Relaxed structures from a DFT study of Bi on Cu's site at the 1/2⟨110⟩ edge dislocation in Cu (Fm-3m)

They can include metastable forms and reference structures, such as a clean host or a free molecule. Learned potentials proposed many of the starting structures, and made any amorphous part.

The defect in the dipole's cell (BiCu743), relaxed in PBEsol with the first 506 atoms held:
744
Lattice="39.2928 0 0 0.0652 24.6673 2.1821 0 0 8.7284" pbc="T T T"
Cu 5.089 1.185 0.643
Cu 7.713 1.241 0.63
Cu 12.999 1.242 0.629
Cu 15.63 1.194 0.639
Cu 10.354 1.254 0.627
Cu 18.799 7.198 0.646
Cu 23.487 0.863 0.704
Cu 20.872 0.974 0.684
Cu 18.251 1.096 0.66
Cu 4.413 7.314 0.707
Cu 16.393 7.328 0.745
Cu 6.801 7.376 0.841
Cu 14.007 7.36 0.882
Cu 9.194 7.347 0.952
Cu 11.606 7.337 0.968
Cu 11.69 3.262 1.247
Cu 1.09 3.043 1.344
Cu 19.637 3.057 1.338
Cu 3.714 3.163 1.313
Cu 6.355 3.248 1.277
Cu 14.358 3.248 1.267
Cu 17.007 3.177 1.303
Cu 9.016 3.266 1.251
Cu 25.071 9.005 1.345
Cu 27.552 8.967 1.328
Cu 30.038 8.955 1.322
Cu 32.524 8.962 1.328
Cu 35.009 8.998 1.342
Cu 27.433 2.8 1.384
Cu 22.25 2.94 1.364
Cu 24.846 2.852 1.379
Cu 22.6 9.085 1.366
Cu 37.483 9.075 1.36
Cu 0.648 9.191 1.385
Cu 20.147 9.207 1.397
Cu 3.089 9.328 1.43
Cu 17.708 9.346 1.448
Cu 22.742 15.31 1.433
Cu 5.526 9.432 1.498
Cu 15.269 9.433 1.52
Cu 20.303 15.45 1.482
Cu 5.437 15.64 1.531
Cu 15.375 15.643 1.532
Cu 17.848 15.568 1.511
Cu 7.921 15.679 1.546
Cu 12.893 15.679 1.548
Cu 10.399 9.442 1.607
Cu 12.832 9.444 1.587
Cu 7.966 9.455 1.571
Cu 10.407 15.689 1.554
Cu 10.356 5.27 1.825
Cu 13.034 5.269 1.841
Cu 4.961 5.233 1.935
Cu 15.742 5.24 1.909
Cu 7.671 5.276 1.856
Cu 21.044 5.02 2.031
Cu 38.989 5.01 2.039
Cu 2.3 5.124 2.001
Cu 18.425 5.138 1.986
Cu 28.745 4.833 2.072
Cu 31.298 4.831 2.073
Cu 23.625 4.925 2.056
Cu 26.189 4.862 2.068
Cu 33.853 4.858 2.071
Cu 36.414 4.918 2.061
Cu 23.883 11.112 2.106
Cu 26.346 11.054 2.075
Cu 21.429 11.22 2.137
Cu 24.061 17.325 2.143
Cu 1.818 11.341 2.164
Cu 18.982 11.357 2.171
Cu 4.266 11.46 2.203
Cu 6.72 11.522 2.248
Cu 16.533 11.468 2.212
Cu 21.652 17.459 2.234
Cu 24.803 23.457 2.235
Cu 22.181 23.559 2.213
Cu 19.561 23.681 2.189
Cu 3.9 23.779 2.171
Cu 16.947 23.789 2.17
Cu 6.506 23.856 2.16
Cu 9.114 23.892 2.158
Cu 11.727 23.894 2.159
Cu 14.338 23.862 2.16
Cu 9.175 11.532 2.286
Cu 11.625 11.528 2.291
Cu 14.078 11.518 2.26
Cu 19.193 17.585 2.266
Cu 6.636 17.729 2.274
Cu 14.188 17.732 2.275
Cu 16.699 17.677 2.273
Cu 9.154 17.755 2.276
Cu 11.671 17.755 2.277
Cu 3.779 1.138 2.835
Cu 6.399 1.22 2.817
Cu 14.316 1.224 2.814
Cu 16.941 1.15 2.831
Cu 9.031 1.251 2.81
Cu 11.678 1.251 2.809
Cu 24.998 6.94 2.784
Cu 27.512 6.899 2.781
Cu 30.03 6.886 2.78
Cu 32.547 6.896 2.782
Cu 35.064 6.934 2.784
Cu 22.495 7.017 2.787
Cu 37.572 7.008 2.784
Cu 0.765 7.115 2.794
Cu 20.02 7.13 2.805
Cu 3.209 7.248 2.841
Cu 25.143 13.148 2.826
Cu 24.791 0.82 2.893
Cu 22.18 0.915 2.877
Cu 19.562 1.036 2.854
Cu 17.591 7.269 2.869
Cu 22.69 13.235 2.871
Cu 20.244 13.369 2.907
Cu 3.01 13.484 2.937
Cu 17.794 13.494 2.938
Cu 5.608 7.36 2.953
Cu 15.2 7.36 2.996
Cu 5.47 13.57 2.965
Cu 7.936 13.607 2.993
Cu 10.403 13.612 3.007
Cu 12.869 13.604 2.997
Cu 15.334 13.572 2.97
Cu 20.692 19.578 3.042
Cu 18.099 19.684 3.009
Cu 5.306 19.753 2.991
Cu 7.864 19.8 2.985
Cu 10.417 19.815 2.985
Cu 12.971 19.803 2.987
Cu 15.529 19.76 2.993
Cu 12.81 7.347 3.118
Cu 7.995 7.365 3.088
Cu 23.334 19.458 3.099
Cu 10.399 7.336 3.155
Cu 7.683 3.263 3.444
Cu 10.353 3.264 3.428
Cu 13.026 3.259 3.437
Cu 20.946 2.996 3.534
Cu 2.4 3.104 3.512
Cu 18.324 3.12 3.504
Cu 5.032 3.214 3.477
Cu 15.685 3.222 3.467
Cu 23.833 9.04 3.537
Cu 26.311 8.982 3.518
Cu 28.795 8.958 3.506
Cu 31.281 8.956 3.506
Cu 33.767 8.975 3.517
Cu 36.248 9.031 3.533
Cu 26.14 2.821 3.565
Cu 23.549 2.892 3.555
Cu 21.371 9.142 3.562
Cu 38.715 9.129 3.553
Cu 1.87 9.259 3.587
Cu 18.926 9.278 3.602
Cu 4.307 9.389 3.643
Cu 23.96 15.253 3.582
Cu 21.523 15.38 3.643
Cu 14.05 9.445 3.74
Cu 16.489 9.4 3.664
Cu 6.747 9.452 3.719
Cu 19.077 15.513 3.68
Cu 4.199 15.605 3.705
Cu 16.613 15.611 3.704
Cu 6.678 15.664 3.721
Cu 9.164 15.687 3.733
Cu 11.65 15.686 3.735
Cu 14.135 15.665 3.723
Cu 22.108 21.536 3.732
Cu 19.487 21.659 3.703
Cu 6.545 21.821 3.673
Cu 14.296 21.827 3.674
Cu 16.885 21.76 3.683
Cu 9.128 21.856 3.671
Cu 11.711 21.858 3.672
Cu 9.183 9.448 3.778
Cu 11.615 9.441 3.786
Cu 9.018 5.274 4.016
Cu 11.693 5.269 4.009
Cu 17.093 5.196 4.133
Cu 6.315 5.265 4.074
Cu 14.385 5.262 4.051
Cu 24.909 4.889 4.246
Cu 35.132 4.884 4.25
Cu 22.338 4.968 4.228
Cu 37.699 4.961 4.234
Cu 0.993 5.065 4.204
Cu 19.741 5.077 4.194
Cu 3.622 5.183 4.154
Cu 27.579 11.041 4.244
Cu 27.468 4.844 4.253
Cu 30.021 4.828 4.255
Cu 32.575 4.841 4.255
Cu 25.114 11.077 4.273
Cu 22.654 11.16 4.304
Cu 20.205 11.288 4.336
Cu 5.203 23.822 4.347
Cu 15.642 23.831 4.346
Cu 7.809 23.879 4.34
Cu 10.42 23.897 4.341
Cu 13.033 23.882 4.341
Cu 3.041 11.406 4.365
Cu 17.758 11.419 4.373
Cu 5.492 11.499 4.407
Cu 15.305 11.501 4.418
Cu 22.862 17.388 4.38
Cu 20.428 17.526 4.438
Cu 23.492 23.503 4.407
Cu 20.87 23.62 4.383
Cu 18.253 23.739 4.361
Cu 7.948 11.531 4.452
Cu 10.4 11.53 4.475
Cu 12.851 11.526 4.461
Cu 17.949 17.636 4.453
Cu 5.379 17.704 4.455
Cu 7.895 17.745 4.457
Cu 12.93 17.747 4.459
Cu 15.445 17.709 4.456
Cu 10.413 17.758 4.459
Cu 20.872 0.974 5.048
Cu 18.251 1.096 5.024
Cu 5.089 1.185 5.007
Cu 7.713 1.241 4.994
Cu 12.999 1.242 4.993
Cu 15.63 1.194 5.003
Cu 10.354 1.254 4.991
Cu 26.254 6.915 4.964
Cu 28.771 6.889 4.962
Cu 31.288 6.888 4.963
Cu 33.806 6.911 4.966
Cu 23.744 6.974 4.967
Cu 36.32 6.966 4.966
Cu 21.253 7.069 4.975
Cu 38.819 7.058 4.969
Cu 1.993 7.179 4.992
Cu 18.799 7.198 5.011
Cu 23.916 13.183 5.031
Cu 23.487 0.863 5.068
Cu 4.413 7.314 5.071
Cu 16.393 7.328 5.109
Cu 21.467 13.3 5.072
Cu 19.02 13.436 5.105
Cu 4.239 13.533 5.133
Cu 16.565 13.54 5.136
Cu 6.801 7.376 5.206
Cu 14.007 7.36 5.246
Cu 6.703 13.594 5.162
Cu 9.17 13.612 5.185
Cu 11.636 13.61 5.187
Cu 14.101 13.593 5.167
Cu 22.005 19.517 5.248
Cu 19.391 19.634 5.205
Cu 16.812 19.727 5.182
Cu 6.586 19.781 5.169
Cu 9.141 19.811 5.166
Cu 11.694 19.812 5.167
Cu 14.249 19.785 5.171
Cu 9.194 7.347 5.316
Cu 11.606 7.337 5.332
Cu 6.355 3.248 5.641
Cu 14.358 3.248 5.632
Cu 9.016 3.266 5.615
Cu 11.69 3.262 5.612
Cu 27.433 2.8 5.749
Cu 22.25 2.94 5.728
Cu 24.846 2.852 5.743
Cu 1.09 3.043 5.708
Cu 19.637 3.057 5.702
Cu 3.714 3.163 5.677
Cu 17.007 3.177 5.668
Cu 25.071 9.005 5.709
Cu 27.552 8.967 5.693
Cu 30.038 8.955 5.686
Cu 32.524 8.962 5.692
Cu 35.009 8.998 5.707
Cu 22.6 9.085 5.73
Cu 37.483 9.075 5.724
Cu 0.648 9.191 5.75
Cu 20.147 9.207 5.761
Cu 3.089 9.328 5.794
Cu 17.708 9.346 5.812
Cu 22.742 15.31 5.798
Cu 20.303 15.45 5.846
Cu 5.526 9.432 5.862
Cu 15.269 9.433 5.884
Cu 7.966 9.455 5.936
Cu 5.437 15.64 5.896
Cu 15.375 15.643 5.896
Cu 17.848 15.568 5.875
Cu 7.921 15.679 5.91
Cu 10.407 15.689 5.918
Cu 12.893 15.679 5.912
Cu 23.424 21.477 5.933
Cu 20.795 21.598 5.898
Cu 18.184 21.713 5.874
Cu 5.251 21.791 5.859
Cu 7.837 21.843 5.854
Cu 13.003 21.847 5.855
Cu 15.589 21.798 5.86
Cu 10.42 21.861 5.854
Cu 10.399 9.442 5.971
Cu 12.832 9.444 5.951
Cu 7.671 5.276 6.22
Cu 10.356 5.27 6.189
Cu 13.034 5.268 6.205
Cu 18.425 5.138 6.35
Cu 4.961 5.233 6.299
Cu 15.742 5.24 6.273
Cu 28.745 4.833 6.436
Cu 31.298 4.831 6.437
Cu 23.625 4.925 6.421
Cu 26.189 4.862 6.432
Cu 33.853 4.858 6.435
Cu 36.414 4.918 6.425
Cu 21.044 5.02 6.395
Cu 38.989 5.01 6.403
Cu 2.3 5.124 6.365
Cu 26.346 11.054 6.439
Cu 23.883 11.112 6.471
Cu 21.429 11.22 6.501
Cu 1.818 11.341 6.528
Cu 18.982 11.357 6.535
Cu 24.061 17.325 6.507
Cu 3.9 23.779 6.536
Cu 16.947 23.789 6.534
Cu 6.506 23.856 6.524
Cu 9.114 23.892 6.523
Cu 11.727 23.894 6.523
Cu 14.338 23.862 6.525
Cu 4.266 11.46 6.567
Cu 6.72 11.522 6.612
Cu 9.175 11.532 6.65
Cu 14.078 11.518 6.624
Cu 16.533 11.468 6.577
Cu 21.652 17.459 6.599
Cu 19.193 17.585 6.631
Cu 6.636 17.729 6.638
Cu 14.188 17.732 6.639
Cu 16.699 17.677 6.637
Cu 9.154 17.755 6.641
Cu 11.671 17.755 6.642
Cu 24.803 23.457 6.599
Cu 22.181 23.559 6.577
Cu 19.561 23.681 6.553
Cu 11.625 11.528 6.655
Cu 24.998 6.94 7.148
Cu 27.512 6.899 7.145
Cu 30.03 6.886 7.144
Cu 32.547 6.896 7.146
Cu 35.064 6.934 7.148
Cu 37.572 7.008 7.148
Cu 22.18 0.915 7.241
Cu 19.562 1.036 7.218
Cu 3.779 1.138 7.199
Cu 6.399 1.22 7.181
Cu 14.316 1.224 7.178
Cu 16.941 1.15 7.195
Cu 9.031 1.251 7.173
Cu 11.678 1.251 7.173
Cu 22.495 7.017 7.151
Cu 0.765 7.115 7.157
Cu 20.02 7.13 7.168
Cu 3.209 7.248 7.204
Cu 17.591 7.269 7.233
Cu 25.143 13.148 7.19
Cu 22.69 13.235 7.235
Cu 24.791 0.82 7.256
Cu 5.608 7.36 7.316
Cu 20.244 13.369 7.271
Cu 3.01 13.484 7.302
Cu 17.794 13.494 7.303
Cu 5.47 13.57 7.33
Cu 15.334 13.572 7.334
Cu 7.864 19.8 7.349
Cu 10.417 19.815 7.349
Cu 15.2 7.36 7.36
Cu 7.936 13.607 7.357
Cu 10.403 13.612 7.371
Cu 12.869 13.604 7.362
Cu 20.692 19.578 7.406
Cu 18.099 19.684 7.374
Cu 5.306 19.753 7.355
Cu 12.971 19.803 7.351
Cu 15.529 19.76 7.357
Cu 10.399 7.336 7.519
Cu 12.809 7.347 7.482
Cu 7.995 7.365 7.452
Cu 23.334 19.458 7.463
Cu 5.032 3.214 7.841
Cu 15.685 3.222 7.83
Cu 7.683 3.263 7.808
Cu 10.353 3.264 7.792
Cu 13.026 3.259 7.801
Cu 26.14 2.821 7.929
Cu 23.549 2.892 7.919
Cu 20.946 2.996 7.898
Cu 2.4 3.104 7.875
Cu 18.324 3.12 7.868
Cu 23.833 9.04 7.901
Cu 26.311 8.982 7.882
Cu 28.795 8.958 7.869
Cu 31.281 8.956 7.869
Cu 33.767 8.975 7.881
Cu 36.248 9.031 7.896
Cu 21.371 9.142 7.926
Cu 38.715 9.129 7.917
Cu 23.96 15.253 7.947
Cu 1.87 9.259 7.951
Cu 18.926 9.278 7.965
Cu 4.307 9.389 8.007
Cu 16.489 9.4 8.028
Cu 21.523 15.379 8.007
Cu 19.077 15.513 8.045
Cu 6.545 21.821 8.037
Cu 14.296 21.827 8.038
Cu 16.885 21.76 8.048
Cu 9.128 21.856 8.036
Cu 11.711 21.858 8.036
Cu 9.183 9.448 8.142
Cu 14.05 9.445 8.104
Cu 6.747 9.452 8.083
Cu 4.199 15.605 8.07
Cu 16.613 15.611 8.069
Cu 6.678 15.664 8.086
Cu 9.164 15.687 8.098
Cu 11.65 15.686 8.099
Cu 14.135 15.665 8.088
Cu 22.108 21.536 8.097
Cu 19.487 21.659 8.067
Cu 11.615 9.441 8.15
Cu 6.315 5.265 8.438
Cu 9.018 5.274 8.38
Cu 11.693 5.269 8.373
Cu 14.385 5.262 8.414
Cu 3.622 5.183 8.518
Cu 17.093 5.196 8.497
Cu 27.468 4.844 8.616
Cu 30.021 4.828 8.618
Cu 32.575 4.841 8.619
Cu 24.909 4.889 8.609
Cu 35.132 4.884 8.613
Cu 22.338 4.968 8.592
Cu 37.699 4.961 8.597
Cu 0.993 5.065 8.568
Cu 19.741 5.077 8.558
Cu 27.579 11.041 8.608
Cu 25.114 11.077 8.637
Cu 22.654 11.16 8.668
Cu 20.205 11.288 8.699
Cu 3.041 11.406 8.729
Cu 17.758 11.419 8.737
Cu 22.862 17.388 8.744
Cu 20.87 23.62 8.748
Cu 18.253 23.739 8.725
Cu 5.203 23.822 8.711
Cu 15.642 23.831 8.711
Cu 7.809 23.879 8.705
Cu 10.42 23.897 8.706
Cu 13.033 23.882 8.706
Cu 5.492 11.499 8.771
Cu 7.948 11.531 8.816
Cu 10.4 11.53 8.839
Cu 12.851 11.526 8.825
Cu 15.305 11.501 8.782
Cu 20.428 17.526 8.803
Cu 17.949 17.636 8.818
Cu 5.379 17.704 8.82
Cu 7.895 17.745 8.822
Cu 12.93 17.747 8.823
Cu 15.445 17.709 8.821
Cu 10.413 17.758 8.824
Cu 23.492 23.503 8.771
Cu 26.254 6.915 9.328
Cu 28.771 6.889 9.326
Cu 31.288 6.888 9.327
Cu 33.806 6.911 9.329
Cu 23.744 6.974 9.331
Cu 36.32 6.966 9.33
Cu 21.253 7.069 9.338
Cu 38.819 7.058 9.332
Cu 1.993 7.179 9.356
Cu 23.916 13.183 9.396
Cu 21.467 13.3 9.436
Cu 19.02 13.436 9.47
Cu 4.239 13.533 9.498
Cu 16.565 13.54 9.501
Cu 6.703 13.594 9.527
Cu 9.17 13.612 9.549
Cu 14.101 13.593 9.532
Cu 16.812 19.727 9.546
Cu 6.586 19.781 9.534
Cu 9.141 19.811 9.531
Cu 11.694 19.812 9.532
Cu 14.249 19.785 9.536
Cu 11.636 13.61 9.552
Cu 22.005 19.517 9.613
Cu 19.391 19.634 9.57
Cu 18.184 21.713 10.239
Cu 5.251 21.791 10.224
Cu 7.837 21.843 10.218
Cu 13.003 21.847 10.22
Cu 15.589 21.798 10.224
Cu 10.42 21.861 10.219
Cu 23.424 21.477 10.297
Cu 20.795 21.598 10.263
Cu 26.092 0.79 0.715
Cu 28.704 0.755 0.712
Cu 31.314 0.76 0.703
Cu 33.924 0.792 0.696
Cu 36.535 0.871 0.69
Cu 39.147 0.969 0.68
Cu 2.472 1.086 0.664
Cu 30.015 2.788 1.381
Cu 32.598 2.802 1.379
Cu 35.182 2.852 1.373
Cu 37.776 2.938 1.362
Cu 25.177 15.214 1.364
Cu 34.931 15.158 1.379
Cu 37.371 15.288 1.444
Cu 0.512 15.44 1.485
Cu 2.966 15.557 1.512
Cu 28.836 17.294 1.929
Cu 31.244 17.293 1.922
Cu 33.625 17.121 1.993
Cu 26.444 17.275 2.019
Cu 28.81 11.031 2.054
Cu 31.275 11.022 2.055
Cu 33.744 11.032 2.079
Cu 36.212 11.09 2.106
Cu 38.667 11.204 2.13
Cu 36.055 17.281 2.164
Cu 38.471 17.452 2.244
Cu 27.419 23.41 2.249
Cu 30.064 23.393 2.235
Cu 32.708 23.408 2.221
Cu 35.35 23.472 2.203
Cu 37.972 23.562 2.198
Cu 1.298 23.677 2.191
Cu 1.64 17.572 2.264
Cu 4.13 17.667 2.269
Cu 27.596 13.114 2.782
Cu 30.046 13.106 2.765
Cu 32.496 13.086 2.79
Cu 34.958 13.107 2.837
Cu 27.39 0.775 2.9
Cu 29.993 0.772 2.9
Cu 32.623 0.769 2.88
Cu 35.227 0.823 2.873
Cu 37.852 0.929 2.875
Cu 1.168 1.032 2.858
Cu 37.414 13.212 2.872
Cu 0.563 13.357 2.906
Cu 36.971 19.455 3.041
Cu 0.215 19.571 3.022
Cu 2.762 19.674 3.002
Cu 26.007 19.382 3.174
Cu 28.663 19.371 3.226
Cu 31.244 19.373 3.248
Bi 34.095 19.403 3.184
Cu 39.08 2.993 3.538
Cu 33.698 15.136 3.528
Cu 26.396 15.195 3.51
Cu 28.829 15.192 3.46
Cu 31.261 15.182 3.459
Cu 28.72 2.797 3.567
Cu 31.309 2.79 3.564
Cu 33.89 2.821 3.559
Cu 36.476 2.889 3.551
Cu 36.154 15.204 3.596
Cu 38.584 15.372 3.65
Cu 1.736 15.503 3.682
Cu 38.095 21.554 3.719
Cu 1.386 21.658 3.701
Cu 3.967 21.754 3.685
Cu 24.734 21.433 3.772
Cu 27.367 21.392 3.802
Cu 29.996 21.405 3.81
Cu 32.577 21.479 3.836
Cu 35.542 21.53 3.769
Cu 27.636 17.281 4.147
Cu 30.037 17.294 4.098
Cu 30.045 11.029 4.234
Cu 32.51 11.026 4.249
Cu 32.438 17.235 4.169
Cu 34.978 11.055 4.277
Cu 37.44 11.143 4.301
Cu 0.596 11.274 4.329
Cu 34.878 17.145 4.335
Cu 25.253 17.285 4.265
Cu 37.258 17.386 4.403
Cu 0.405 17.517 4.441
Cu 26.104 23.431 4.427
Cu 28.72 23.413 4.434
Cu 31.334 23.446 4.432
Cu 34.03 23.425 4.387
Cu 36.701 23.549 4.4
Cu 39.297 23.627 4.382
Cu 2.605 23.734 4.364
Cu 2.883 17.624 4.45
Cu 39.152 0.973 5.05
Cu 2.476 1.087 5.03
Cu 26.369 13.125 4.984
Cu 28.822 13.109 4.951
Cu 31.274 13.107 4.956
Cu 33.727 13.097 4.998
Cu 36.185 13.156 5.04
Cu 31.321 0.747 5.065
Cu 26.088 0.793 5.082
Cu 28.694 0.763 5.083
Cu 33.925 0.781 5.053
Cu 36.53 0.857 5.051
Cu 38.632 13.289 5.072
Cu 1.785 13.424 5.105
Cu 38.206 19.519 5.221
Cu 1.482 19.626 5.195
Cu 4.036 19.718 5.177
Cu 24.665 19.41 5.317
Cu 27.347 19.37 5.39
Cu 29.983 19.371 5.426
Cu 35.615 19.386 5.377
Cu 32.581 19.366 5.513
Cu 30.046 15.191 5.635
Cu 30.019 2.782 5.745
Cu 32.6 2.796 5.743
Cu 35.181 2.846 5.736
Cu 37.773 2.932 5.725
Cu 25.178 15.213 5.728
Cu 27.614 15.19 5.661
Cu 32.484 15.177 5.678
Cu 34.924 15.163 5.769
Cu 37.362 15.298 5.809
Cu 0.509 15.442 5.849
Cu 2.965 15.557 5.876
Cu 34.078 21.371 5.919
Cu 36.784 21.494 5.921
Cu 0.091 21.604 5.895
Cu 2.675 21.707 5.875
Cu 26.051 21.401 5.972
Cu 28.686 21.393 5.996
Cu 31.317 21.405 6.001
Cu 28.833 17.29 6.294
Cu 31.24 17.285 6.295
Cu 28.81 11.029 6.417
Cu 31.277 11.028 6.42
Cu 33.745 11.039 6.445
Cu 26.443 17.273 6.384
Cu 33.65 17.262 6.397
Cu 36.211 11.095 6.472
Cu 38.666 11.207 6.495
Cu 36.051 17.294 6.557
Cu 38.471 17.455 6.609
Cu 1.64 17.573 6.628
Cu 4.13 17.667 6.634
Cu 27.411 23.416 6.617
Cu 30.037 23.411 6.619
Cu 32.711 23.39 6.563
Cu 35.347 23.448 6.551
Cu 37.988 23.569 6.574
Cu 1.303 23.681 6.558
Cu 27.595 13.114 7.146
Cu 30.044 13.102 7.128
Cu 32.623 0.761 7.246
Cu 35.227 0.819 7.238
Cu 37.834 0.909 7.23
Cu 1.163 1.028 7.222
Cu 32.499 13.102 7.155
Cu 34.957 13.121 7.207
Cu 37.41 13.22 7.237
Cu 30.016 0.745 7.251
Cu 27.395 0.769 7.265
Cu 0.562 13.359 7.27
Cu 36.92 19.45 7.425
Cu 0.201 19.572 7.386
Cu 2.76 19.674 7.366
Cu 26.01 19.382 7.539
Cu 34.127 19.37 7.528
Cu 28.676 19.37 7.594
Cu 31.294 19.362 7.61
Cu 28.828 15.19 7.823
Cu 31.254 15.176 7.824
Cu 28.726 2.787 7.928
Cu 31.308 2.788 7.925
Cu 33.889 2.82 7.922
Cu 36.476 2.889 7.913
Cu 39.075 2.986 7.899
Cu 26.396 15.195 7.874
Cu 33.7 15.171 7.896
Cu 36.148 15.229 7.971
Cu 38.581 15.374 8.013
Cu 1.736 15.502 8.045
Cu 3.965 21.753 8.049
Cu 24.735 21.432 8.135
Cu 32.721 21.363 8.092
Cu 35.431 21.42 8.059
Cu 38.076 21.544 8.084
Cu 1.381 21.656 8.067
Cu 27.371 21.391 8.17
Cu 30.02 21.39 8.179
Cu 32.441 17.248 8.493
Cu 27.636 17.281 8.512
Cu 30.036 17.291 8.462
Cu 30.042 11.023 8.597
Cu 32.51 11.026 8.61
Cu 34.979 11.057 8.64
Cu 25.252 17.285 8.629
Cu 37.441 11.143 8.664
Cu 0.598 11.272 8.692
Cu 34.839 17.26 8.65
Cu 34.03 23.43 8.728
Cu 36.654 23.5 8.74
Cu 39.285 23.62 8.747
Cu 2.603 23.732 8.729
Cu 37.25 17.383 8.767
Cu 0.404 17.515 8.803
Cu 2.882 17.624 8.814
Cu 26.105 23.43 8.793
Cu 28.732 23.403 8.799
Cu 31.397 23.385 8.768
Cu 26.368 13.125 9.349
Cu 28.818 13.108 9.315
Cu 31.265 13.09 9.316
Cu 33.727 13.093 9.358
Cu 36.189 13.154 9.403
Cu 38.636 13.285 9.434
Cu 1.786 13.423 9.469
Cu 35.636 19.395 9.546
Cu 4.036 19.717 9.541
Cu 32.648 19.354 9.65
Cu 38.213 19.513 9.578
Cu 1.482 19.624 9.556
Cu 24.664 19.41 9.681
Cu 27.35 19.371 9.751
Cu 30.001 19.37 9.783
Cu 32.46 15.134 10.024
Cu 27.612 15.191 10.027
Cu 30.038 15.19 9.999
Cu 34.085 21.457 10.19
Cu 2.674 21.706 10.238
Cu 26.052 21.401 10.335
Cu 31.378 21.377 10.327
Cu 36.757 21.487 10.257
Cu 0.083 21.6 10.255
Cu 28.698 21.386 10.354
